Relaxed crystal structures

Sr2Cu2CoO2Se2 (I4/mmm), relaxed in r2SCAN:
{"group": "I4/mmm", "cell": {"a": 4.005, "c": 18.807}, "sites": [["Sr", "4e", 0, 0, 0.4117], ["Cu", "4d", 0, 0.5, 0.25], ["Co", "2a", 0, 0, 0], ["O", "4c", 0, 0.5, 0], ["Se", "4e", 0, 0, 0.17]]}

Sr2Co2O5 (Pmmm), relaxed in r2SCAN:
{"group": "Pmmm", "cell": {"a": 3.586, "b": 4.103, "c": 7.705}, "sites": [["Sr", "1a", 0, 0, 0], ["Sr", "1c", 0, 0, 0.5], ["Co", "2t", 0.5, 0.5, 0.2453], ["O", "1f", 0.5, 0.5, 0], ["O", "2r", 0, 0.5, 0.3041], ["O", "2s", 0.5, 0, 0.2605]]}

SrCaCo2O5 (Pmmm), relaxed in r2SCAN:
{"group": "Pmmm", "cell": {"a": 3.569, "b": 4.044, "c": 7.42}, "sites": [["Sr", "1a", 0, 0, 0], ["Ca", "1c", 0, 0, 0.5], ["Co", "2t", 0.5, 0.5, 0.2565], ["O", "1f", 0.5, 0.5, 0], ["O", "2r", 0, 0.5, 0.3145], ["O", "2s", 0.5, 0, 0.2765]]}

SrLaCuCoO5 (Pmm2), relaxed in r2SCAN:
{"group": "Pmm2", "cell": {"a": 3.962, "b": 3.582, "c": 7.974}, "sites": [["Sr", "1d", 0.5, 0.5, 0.252], ["La", "1d", 0.5, 0.5, 0.7689], ["Co", "1a", 0, 0, 0.018], ["Cu", "1a", 0, 0, 0.5018], ["O", "1c", 0.5, 0, 0.9993], ["O", "1b", 0, 0.5, 0.9806], ["O", "1a", 0, 0, 0.2659], ["O", "1a", 0, 0, 0.7363], ["O", "1c", 0.5, 0, 0.5157]]}

SrLaCuCoO5 (P4mm), relaxed in r2SCAN:
{"group": "P4mm", "cell": {"a": 3.891, "c": 7.653}, "sites": [["Sr", "1a", 0, 0, 0.985], ["La", "1a", 0, 0, 0.5134], ["Co", "1b", 0.5, 0.5, 0.2535], ["Cu", "1b", 0.5, 0.5, 0.7459], ["O", "1b", 0.5, 0.5, 0.0233], ["O", "2c", 0.5, 0, 0.3172], ["O", "2c", 0.5, 0, 0.7308]]}

SrLuCuCoO5 (P4mm), relaxed in r2SCAN:
{"group": "P4mm", "cell": {"a": 3.791, "c": 7.487}, "sites": [["Sr", "1a", 0, 0, 0.985], ["Lu", "1a", 0, 0, 0.5229], ["Co", "1b", 0.5, 0.5, 0.2781], ["Cu", "1b", 0.5, 0.5, 0.7395], ["O", "1b", 0.5, 0.5, 0.0401], ["O", "2c", 0.5, 0, 0.3526], ["O", "2c", 0.5, 0, 0.7236]]}

SrYNiCoO5 (P4mm), relaxed in r2SCAN:
{"group": "P4mm", "cell": {"a": 3.847, "c": 7.3}, "sites": [["Sr", "1a", 0, 0, 0.985], ["Y", "1a", 0, 0, 0.5146], ["Co", "1b", 0.5, 0.5, 0.2606], ["Ni", "1b", 0.5, 0.5, 0.751], ["O", "1b", 0.5, 0.5, 0.0157], ["O", "2c", 0.5, 0, 0.3253], ["O", "2c", 0.5, 0, 0.714]]}

Sr2Cu2CoO2S2 (I4/mmm), relaxed in r2SCAN:
{"group": "I4/mmm", "cell": {"a": 3.976, "c": 17.718}, "sites": [["Sr", "4e", 0, 0, 0.408], ["Cu", "4d", 0, 0.5, 0.25], ["Co", "2a", 0, 0, 0], ["O", "4c", 0, 0.5, 0], ["S", "4e", 0, 0, 0.1729]]}

SrLaCuCoO5 (Pmm2), relaxed in HSE06:
{"group": "Pmm2", "cell": {"a": 3.965, "b": 3.609, "c": 7.95}, "sites": [["Sr", "1d", 0.5, 0.5, 0.252], ["La", "1d", 0.5, 0.5, 0.7745], ["Co", "1a", 0, 0, 0.0175], ["Cu", "1a", 0, 0, 0.5045], ["O", "1c", 0.5, 0, 0.999], ["O", "1b", 0, 0.5, 0.9863], ["O", "1a", 0, 0, 0.2669], ["O", "1a", 0, 0, 0.741], ["O", "1c", 0.5, 0, 0.5195]]}
